Relaxed surfaces of Co2TiGe (Fm-3m)

Miller indices refer to the conventional cell with roughly a = 5.8 Å. A slab's termination, or an adsorbate's site, needn't be the most stable one. Unless it was free, the lattice is the bulk crystal's, which may come from another functional.

A (110) slab (10 Co, 5 Ge and 5 Ti atoms, net moment 7.6 μB), relaxed in r2SCAN:
20
Lattice="4.1038 0 0 0 5.8037 0 0 0 22.9076" pbc="T T F"
Ti 0 0 7.331
Ge 0 2.902 7.293
Co 2.052 1.517 7.473
Co 2.052 4.286 7.473
Ge 2.052 0 9.38
Co 0 1.422 9.39
Ti 2.052 2.902 9.414
Co 0 4.381 9.39
Ti 0 0 11.454
Co 2.052 1.429 11.454
Ge 0 2.902 11.454
Co 2.052 4.375 11.454
Ge 2.052 0 13.528
Co 0 1.422 13.518
Ti 2.052 2.902 13.493
Co 0 4.381 13.518
Co 2.052 1.517 15.435
Co 2.052 4.286 15.435
Ti 0 0 15.577
Ge 0 2.902 15.614

A (331) slab (32 Co, 16 Ge and 16 Ti atoms, net moment 21.9 μB), relaxed in r2SCAN:
64
Lattice="4.1038 0 0 0 17.8881 0 0 0 25.3516" pbc="T T F"
Ti 0 17.814 7.499
Co 2.052 16.397 7.913
Ge 2.052 6.062 8.041
Co 0 7.331 7.952
Ge 0 15.039 7.952
Co 0 4.703 8.417
Co 2.052 13.756 8.466
Ti 2.052 3.239 8.648
Ti 0 12.288 8.662
Co 0 1.846 9.045
Co 2.052 10.853 9.095
Ge 0 9.43 9.246
Ge 2.052 0.513 9.265
Co 2.052 8.072 9.617
Co 0 16.96 9.688
Ti 0 6.61 10.027
Ti 2.052 15.539 10.073
Co 2.052 5.125 10.35
Co 0 14.097 10.358
Ge 0 3.764 10.66
Ge 2.052 12.708 10.672
Co 2.052 2.372 10.982
Co 0 11.32 10.981
Ti 0 0.944 11.342
Ti 2.052 9.881 11.323
Co 0 8.499 11.676
Co 2.052 17.444 11.678
Ge 2.052 7.066 11.989
Ge 0 15.995 12.03
Co 0 5.639 12.365
Co 2.052 14.579 12.378
Ti 2.052 4.248 12.678
Ti 0 13.169 12.673
Co 0 2.838 12.974
Co 2.052 11.779 12.987
Ge 2.052 1.423 13.322
Ge 0 10.351 13.362
Co 2.052 8.918 13.676
Co 0 17.862 13.674
Ti 0 7.537 14.029
Ti 2.052 16.474 14.01
Co 2.052 6.098 14.37
Co 0 15.045 14.37
Ge 0 4.71 14.68
Ge 2.052 13.654 14.691
Co 2.052 3.321 14.994
Co 0 12.293 15.002
Ti 0 1.879 15.279
Ti 2.052 10.807 15.325
Co 2.052 0.458 15.664
Co 0 9.345 15.734
Ge 2.052 7.988 16.106
Ge 0 16.904 16.087
Co 0 6.565 16.257
Co 2.052 15.571 16.307
Ti 2.052 5.129 16.689
Ti 0 14.178 16.703
Co 0 3.661 16.886
Co 2.052 12.715 16.935
Ge 0 11.355 17.311
Co 0 1.02 17.439
Ge 2.052 2.379 17.4
Co 2.052 10.086 17.399
Ti 2.052 17.492 17.853

A (111) slab (8 Co, 4 Ge and 4 Ti atoms, net moment 6.6 μB), relaxed in r2SCAN with the first 6 atoms held:
16
Lattice="4.1038 0 0 -2.0519 3.554 0 0 0 27.2653" pbc="T T F"
Co 2.052 1.185 11.538
Ge 0 0 12.376
Co 0 2.369 13.214
Ti 2.052 1.185 14.052
Co 0 0 14.889
Ge 0 2.369 15.727
Ti 0 0 7.474
Co 0 2.369 8.291
Ge 2.052 1.185 8.922
Co 0 0 9.845
Ti 0 2.369 10.714
Co 2.052 1.185 16.531
Ti 0 0 17.416
Co 0 2.369 18.258
Ge 2.052 1.185 19.033
Co 0 0 19.669

A (211) slab (18 Co, 9 Ge and 9 Ti atoms, net moment 15.2 μB), relaxed in r2SCAN:
36
Lattice="4.1038 0 0 0 10.0523 0 0 0 24.1774" pbc="T T F"
Ge 0 1.712 7.42
Ti 0 6.765 7.432
Co 0 4.175 7.46
Co 0 9.326 7.625
Ge 2.052 8.375 8.418
Co 2.052 0.832 8.503
Ti 2.052 3.334 8.486
Co 2.052 5.868 8.478
Ge 0 5.01 9.722
Co 0 7.503 9.688
Ti 0 10.047 9.733
Co 0 2.519 9.77
Ge 2.052 1.666 10.905
Co 2.052 4.175 10.883
Ti 2.052 6.699 10.882
Co 2.052 9.198 10.904
Co 0 0.84 12.121
Ti 0 3.351 12.089
Co 0 5.862 12.056
Ge 0 8.377 12.089
Ti 2.052 0.003 13.296
Co 2.052 2.527 13.295
Ge 2.052 5.036 13.272
Co 2.052 7.555 13.273
Co 0 4.183 14.408
Ti 0 6.707 14.445
Ge 0 1.692 14.455
Co 0 9.25 14.489
Co 2.052 0.833 15.699
Ti 2.052 3.367 15.692
Co 2.052 5.87 15.674
Ge 2.052 8.378 15.759
Co 0 7.428 16.552
Co 0 2.526 16.718
Ti 0 9.988 16.746
Ge 0 4.989 16.758
